Relaxed structures: I4/mmm BaO2(001) on C2/c Y2MoO6(100)

4 cells of BaO2(001) on 1 of Y2MoO6(100), with [110] along [001]; the film is strained by +2.4% and −0.5% in the plane and −0.1% along its normal. The learned potential PET-MAD placed the film on the substrate, for up to three pairs of terminations. DFT then relaxed up to 6 Å on each side of the interface, with the rest of the substrate held and the rest of the film rigid, and the same atoms of each slab alone.

The interface (24 Ba, 12 Mo, 120 O and 24 Y atoms), relaxed in r2SCAN+rVV10:
180
Lattice="5.3349 0 0 0 10.9804 0 0 0 56" pbc="T T F"
O 3.603 5.005 6.51
O 0.936 5.978 6.512
O 0.017 2.882 6.609
O 2.686 8.1 6.609
Mo 4.388 4.005 7.623
Mo 1.724 6.979 7.623
Y 1.41 1.5 7.8
Y 4.078 9.481 7.8
O 3.019 3.053 8.418
O 0.352 7.928 8.418
O 2.925 0.168 8.627
O 0.258 10.813 8.621
O 5.158 5.09 8.889
O 2.49 5.893 8.891
O 0.397 2.539 9.247
O 3.063 8.442 9.246
Y 4.227 1.208 10.199
Y 1.598 4.097 10.156
Y 4.266 6.885 10.154
Y 1.561 9.774 10.196
O 2.837 2.594 11.3
O 0.168 8.388 11.3
O 3.375 5.149 11.426
O 0.707 5.832 11.426
O 0.273 0.193 11.58
O 2.94 10.788 11.581
O 0.076 3.07 11.824
O 2.744 7.911 11.824
Mo 4.012 3.936 12.577
Mo 1.344 7.044 12.577
Y 1.73 1.275 12.801
Y 4.397 9.706 12.801
O 2.785 3.242 13.738
O 0.117 7.738 13.738
O 4.827 4.932 13.836
O 2.159 6.049 13.836
O 3.52 0.559 14.285
O 0.852 10.422 14.285
O 0.227 2.248 14.384
O 2.895 8.732 14.384
Y 1.282 4.216 15.32
Y 3.95 6.765 15.32
Mo 4.335 1.554 15.544
Mo 1.667 9.427 15.544
O 2.936 2.421 16.297
O 0.268 8.56 16.297
O 2.734 5.289 16.514
O 0.066 5.691 16.514
O 4.976 0.342 16.695
O 2.309 10.639 16.695
O 0.18 2.897 16.803
O 2.848 8.083 16.803
Y 1.448 1.484 17.933
Y 4.116 4.308 17.933
Y 1.448 6.672 17.933
Y 4.116 9.496 17.933
O 2.717 2.897 19.063
O 0.049 8.083 19.063
O 3.255 0.342 19.17
O 0.588 10.639 19.17
O 0.163 5.289 19.352
O 2.831 5.691 19.352
O 5.296 2.421 19.568
O 2.629 8.56 19.568
Mo 3.897 1.554 20.321
Mo 1.23 9.427 20.321
Y 1.615 4.216 20.545
Y 4.282 6.765 20.545
O 2.67 2.248 21.482
O 0.002 8.732 21.482
O 4.712 0.559 21.58
O 2.045 10.422 21.58
O 3.405 4.932 22.029
O 0.738 6.049 22.029
O 0.113 3.242 22.127
O 2.78 7.738 22.127
Y 1.167 1.275 23.064
Y 3.835 9.706 23.064
Mo 4.22 3.936 23.288
Mo 1.553 7.044 23.288
O 2.819 3.073 24.02
O 0.152 7.908 24.02
O 2.618 0.201 24.279
O 5.285 10.779 24.279
O 4.875 5.149 24.417
O 2.208 5.831 24.418
O 0.057 2.59 24.564
O 2.725 8.39 24.564
Y 3.995 1.191 25.681
Y 1.339 4.052 25.674
Y 4.006 6.927 25.675
Y 1.327 9.789 25.681
O 2.586 2.6 26.733
O 5.255 8.378 26.733
O 3.135 5.104 26.861
O 0.468 5.874 26.861
O 5.326 0.151 27.182
O 2.659 10.827 27.183
O 5.245 3.019 27.413
O 2.579 7.958 27.414
Mo 3.827 3.95 28.086
Mo 1.161 7.028 28.086
Y 1.459 1.401 28.18
Y 4.127 9.576 28.18
O 4.627 5.029 29.182
O 1.959 5.947 29.182
O 2.864 2.962 29.255
O 0.198 8.016 29.255
O 0.835 1.082 30.318
O 3.502 9.893 30.318
Ba 1.267 4.185 31.304
Ba 3.935 6.791 31.298
O 4.033 4.144 31.51
O 1.369 6.833 31.511
Ba 3.786 1.457 31.65
Ba 1.119 9.517 31.652
O 1.104 1.325 31.752
O 3.772 9.649 31.751
O 3.29 3.762 32.706
O 0.62 7.208 32.706
O 3.669 1.2 34.345
O 0.926 4.048 34.338
O 3.593 6.926 34.339
O 1.002 9.772 34.345
Ba 0.991 1.421 35.128
Ba 3.646 4.169 35.141
Ba 0.978 6.805 35.141
Ba 3.659 9.552 35.128
O 3.641 1.369 35.826
O 0.974 4.114 35.826
O 3.641 6.859 35.826
O 0.974 9.604 35.826
O 0.975 1.369 37.738
O 3.642 4.114 37.738
O 0.975 6.859 37.738
O 3.642 9.604 37.738
Ba 3.642 1.37 38.483
Ba 0.975 4.115 38.483
Ba 3.642 6.861 38.483
Ba 0.975 9.606 38.483
O 0.974 1.369 39.229
O 3.641 4.114 39.229
O 0.974 6.859 39.229
O 3.641 9.604 39.229
O 3.642 1.369 41.141
O 0.975 4.114 41.141
O 3.642 6.859 41.141
O 0.975 9.604 41.141
Ba 0.975 1.37 41.887
Ba 3.642 4.115 41.887
Ba 0.975 6.861 41.887
Ba 3.642 9.606 41.887
O 3.641 1.369 42.632
O 0.974 4.114 42.632
O 3.641 6.859 42.632
O 0.974 9.604 42.632
O 0.975 1.369 44.544
O 3.642 4.114 44.544
O 0.975 6.859 44.544
O 3.642 9.604 44.544
Ba 3.639 1.365 45.28
Ba 0.971 4.111 45.28
Ba 3.639 6.856 45.28
Ba 0.971 9.601 45.28
O 0.971 1.369 46.024
O 3.638 4.114 46.024
O 0.971 6.859 46.024
O 3.638 9.604 46.024
O 3.639 1.364 47.91
O 0.971 4.109 47.91
O 3.639 6.854 47.91
O 0.971 9.599 47.91
Ba 0.972 1.357 48.647
Ba 3.639 4.103 48.647
Ba 0.972 6.848 48.647
Ba 3.639 9.593 48.647
O 3.639 1.358 49.405
O 0.971 4.103 49.405
O 3.639 6.848 49.405
O 0.971 9.593 49.405

The strained slab of I4/mmm BaO2(001) alone (24 Ba and 48 O atoms), relaxed in r2SCAN+rVV10:
72
Lattice="5.3349 0 0 0 10.9804 0 0 0 32" pbc="T T F"
O 0.957 1.364 6.769
O 3.624 4.109 6.768
O 0.957 6.854 6.769
O 3.624 9.599 6.769
Ba 3.625 1.364 7.54
Ba 0.958 4.109 7.54
Ba 3.625 6.854 7.54
Ba 0.958 9.6 7.54
O 0.957 1.366 8.258
O 3.624 4.111 8.258
O 0.957 6.856 8.258
O 3.624 9.601 8.258
O 3.624 1.369 10.163
O 0.957 4.114 10.163
O 3.624 6.859 10.163
O 0.957 9.604 10.163
Ba 0.958 1.367 10.901
Ba 3.625 4.112 10.901
Ba 0.958 6.857 10.901
Ba 3.625 9.602 10.901
O 3.626 1.369 11.641
O 0.958 4.114 11.641
O 3.626 6.859 11.641
O 0.958 9.605 11.641
O 0.959 1.369 13.553
O 3.627 4.114 13.553
O 0.959 6.86 13.553
O 3.627 9.605 13.553
Ba 3.627 1.371 14.299
Ba 0.959 4.116 14.299
Ba 3.627 6.861 14.299
Ba 0.959 9.606 14.299
O 0.958 1.369 15.044
O 3.626 4.114 15.044
O 0.958 6.859 15.044
O 3.626 9.605 15.044
O 3.627 1.369 16.956
O 0.959 4.114 16.956
O 3.627 6.86 16.956
O 0.959 9.605 16.956
Ba 0.959 1.371 17.702
Ba 3.627 4.116 17.702
Ba 0.959 6.861 17.702
Ba 3.627 9.606 17.702
O 3.626 1.369 18.448
O 0.958 4.114 18.448
O 3.626 6.859 18.448
O 0.958 9.605 18.448
O 0.959 1.369 20.36
O 3.627 4.114 20.36
O 0.959 6.86 20.36
O 3.627 9.605 20.36
Ba 3.623 1.366 21.095
Ba 0.956 4.111 21.095
Ba 3.623 6.856 21.095
Ba 0.956 9.602 21.095
O 0.955 1.37 21.839
O 3.622 4.115 21.839
O 0.955 6.86 21.839
O 3.622 9.605 21.839
O 3.623 1.364 23.725
O 0.956 4.109 23.725
O 3.623 6.855 23.725
O 0.956 9.6 23.725
Ba 0.956 1.358 24.463
Ba 3.623 4.103 24.463
Ba 0.956 6.848 24.463
Ba 3.623 9.594 24.463
O 3.623 1.359 25.22
O 0.955 4.104 25.22
O 3.623 6.849 25.22
O 0.955 9.594 25.22
